Relaxed crystal structures

Ho4O4(BO3)Cl (P21/c), relaxed in r2SCAN+rVV10:
{"group": "P2_1/c", "cell": {"a": 8.476, "b": 7.938, "c": 12.099, "beta": 120}, "sites": [["Ho", "4e", 0.0713, 0.1402, 0.4205], ["Ho", "4e", 0.0754, 0.6174, 0.4084], ["Ho", "4e", 0.2971, 0.1239, 0.7786], ["Ho", "4e", 0.3196, 0.6135, 0.7807], ["B", "4e", 0.3689, 0.1319, 0.0863], ["O", "4e", 0.0378, 0.1219, 0.5969], ["O", "4e", 0.0743, 0.6207, 0.5928], ["O", "4e", 0.1799, 0.1179, 0.2831], ["O", "4e", 0.1905, 0.6381, 0.2736], ["O", "4e", 0.2745, 0.1087, 0.9565], ["O", "4e", 0.3817, 0.2073, 0.6313], ["O", "4e", 0.438, 0.5007, 0.6681], ["Cl", "4e", 0.3852, 0.6537, 0.0339]]}

HoOCl (R-3m), relaxed in r2SCAN+rVV10:
{"group": "R-3m", "cell": {"a": 3.748, "c": 27.784}, "sites": [["Ho", "6c", 0, 0, 0.2825], ["O", "6c", 0, 0, 0.3635], ["Cl", "6c", 0, 0, 0.1128]]}

B2O3 (P3121), relaxed in r2SCAN+rVV10:
{"group": "P3_121", "cell": {"a": 4.324, "c": 8.222}, "sites": [["B", "6c", 0.2354, 0.3949, 0.7748], ["O", "6c", 0.5523, 0.3982, 0.7948], ["O", "3a", 0.1512, 0, "1/3"]]}

BCl3 (P63/m), relaxed in r2SCAN+rVV10:
{"group": "P6_3/m", "cell": {"a": 6.004, "c": 6.357}, "sites": [["B", "2c", "1/3", "2/3", 0.25], ["Cl", "6h", 0.0523, 0.3687, 0.25]]}

B2O3 (Cmcm), relaxed in r2SCAN+rVV10:
{"group": "Cmcm", "cell": {"a": 7.565, "b": 4.359, "c": 5.758}, "sites": [["B", "8g", 0.1656, 0.816, 0.25], ["O", "4c", 0, 0.6948, 0.25], ["O", "8g", 0.1893, 0.1281, 0.25]]}

B2O3 (P21/m), relaxed in r2SCAN+rVV10:
{"group": "P2_1/m", "cell": {"a": 6.628, "b": 5.826, "c": 6.616, "beta": 120.14}, "sites": [["B", "2e", 0.0438, 0.25, 0.122], ["B", "2e", 0.6488, 0.25, 1.0258], ["B", "2e", 0.7424, 0.25, 0.7203], ["B", "2e", 0.4802, 0.25, 0.2883], ["O", "2e", 0.5789, 0.25, 0.7903], ["O", "2e", 0.9761, 0.25, 0.888], ["O", "2e", 0.8805, 0.25, 0.1906], ["O", "2e", 0.2738, 0.25, 0.2902], ["O", "2e", 0.4754, 0.25, 0.0793], ["O", "2e", 0.6861, 0.25, 0.4934]]}

B2O3 (C2), relaxed in r2SCAN+rVV10:
{"group": "C2", "cell": {"a": 7.543, "b": 4.353, "c": 3.341, "beta": 116.15}, "sites": [["B", "4c", 0.1678, 0.1216, 0.3319], ["O", "4c", 0.1907, 0.4328, 0.3719], ["O", "2a", 0, 0.0003, 0]]}

B2O3 (C2), relaxed in r2SCAN+rVV10:
{"group": "C2", "cell": {"a": 7.486, "b": 4.344, "c": 17.751, "beta": 104.16}, "sites": [["B", "4c", 0.1375, 0.1182, 0.0578], ["B", "4c", 0.2702, 0.6184, 0.1169], ["B", "4c", 0.5418, 0.621, 0.2334], ["B", "4c", 0.6778, 0.1203, 0.2902], ["B", "4c", 0.8581, 0.7696, 0.3924], ["B", "4c", 0.0877, 0.3626, 0.4482], ["O", "2a", 0, -0.0035, 0], ["O", "4c", 0.1552, 0.43, 0.0654], ["O", "4c", 0.2535, 0.93, 0.1088], ["O", "4c", 0.4057, 0.4966, 0.1755], ["O", "4c", 0.5534, 0.9329, 0.2425], ["O", "4c", 0.6681, 0.4341, 0.2811], ["O", "4c", 0.8324, 0.0093, 0.341], ["O", "4c", 0.0198, 0.6083, 0.4015], ["O", "4c", 0.2411, 0.2084, 0.439], ["O", "2b", 0, 0.2382, 0.5]]}

B3O4Cl (C2), relaxed in r2SCAN+rVV10:
{"group": "C2", "cell": {"a": 7.565, "b": 4.325, "c": 12.245, "beta": 101.14}, "sites": [["B", "4c", 0.3151, 0.5379, 0.04], ["B", "4c", 0.4726, 0.1808, 0.187], ["B", "4c", 0.702, 0.7814, 0.2694], ["O", "4c", 0.3084, 0.853, 0.0263], ["O", "4c", 0.4583, 0.4248, 0.1146], ["O", "4c", 0.6311, 0.0173, 0.2013], ["O", "4c", 0.8472, 0.6208, 0.2504], ["Cl", "4c", 0.615, 0.6667, 0.3867]]}

B12O17Cl2 (C2), relaxed in r2SCAN+rVV10:
{"group": "C2", "cell": {"a": 7.555, "b": 4.348, "c": 20.829, "beta": 91.01}, "sites": [["B", "4c", 0.3035, 0.5143, 0.023], ["B", "4c", 0.4192, 0.1591, 0.1077], ["B", "4c", 0.6245, 0.7601, 0.1552], ["B", "4c", 0.6561, 0.1715, 0.3612], ["B", "4c", 0.324, 0.1712, 0.3613], ["B", "4c", 0.6656, 0.5379, 0.4998], ["O", "4c", 0.3005, 0.8281, 0.0151], ["O", "4c", 0.4258, 0.4023, 0.0661], ["O", "4c", 0.5734, -0.0047, 0.1159], ["O", "4c", 0.7752, 0.5998, 0.1443], ["O", "4c", 0.49, 0.0501, 0.358], ["O", "4c", 0.6797, 0.483, 0.3648], ["O", "4c", 0.301, 0.4833, 0.3605], ["O", "4c", 0.6887, 0.2251, 0.5008], ["O", "2b", 0, 0.1604, 0.5], ["Cl", "4c", 0.5051, 0.6487, 0.2233]]}

B28O41Cl2 (C2), relaxed in r2SCAN+rVV10:
{"group": "C2", "cell": {"a": 7.541, "b": 4.35, "c": 43.305, "beta": 91.21}, "sites": [["B", "4c", 0.3038, 0.538, 0.011], ["B", "4c", 0.4254, 0.1879, 0.0521], ["B", "4c", 0.6257, 0.7806, 0.0742], ["B", "4c", 0.3975, 0.7811, 0.1153], ["B", "4c", 0.0979, 0.6885, 0.1374], ["B", "4c", 0.2246, 0.0331, 0.1781], ["B", "4c", 0.3258, 0.5367, 0.201], ["B", "4c", 0.6442, 0.9272, 0.3002], ["B", "4c", 0.312, 0.9274, 0.3002], ["B", "4c", 0.6497, 0.2939, 0.3669], ["B", "4c", 0.3184, 0.2938, 0.3668], ["B", "4c", 0.6578, 0.9251, 0.4334], ["B", "4c", 0.3265, 0.9251, 0.4334], ["B", "4c", 0.6656, 0.294, 0.5], ["O", "4c", 0.3011, 0.8518, 0.0072], ["O", "4c", 0.4276, 0.426, 0.0316], ["O", "4c", 0.5815, 0.0277, 0.0559], ["O", "4c", 0.7832, 0.6272, 0.0704], ["O", "4c", 0.5118, 0.6544, 0.0948], ["O", "4c", 0.2398, 0.6283, 0.119], ["O", "4c", 0.9417, 0.5284, 0.1335], ["O", "4c", 0.0962, 0.9245, 0.1582], ["O", "4c", 0.2299, 0.3463, 0.1821], ["O", "4c", 0.3299, 0.8442, 0.1957], ["O", "4c", 0.4779, 0.8054, 0.2989], ["O", "4c", 0.6668, 0.2393, 0.2999], ["O", "4c", 0.2893, 0.2391, 0.3016], ["O", "4c", 0.4841, 0.4167, 0.3667], ["O", "4c", 0.6725, 0.9812, 0.3667], ["O", "4c", 0.2957, 0.9811, 0.3671], ["O", "4c", 0.4921, 0.8023, 0.4334], ["O", "4c", 0.6806, 0.2378, 0.4334], ["O", "4c", 0.3037, 0.2378, 0.4335], ["O", "4c", 0.6885, 0.9813, 0.5], ["O", "2b", 0, 0.9168, 0.5], ["Cl", "4c", 0.4475, 0.4084, 0.2337]]}
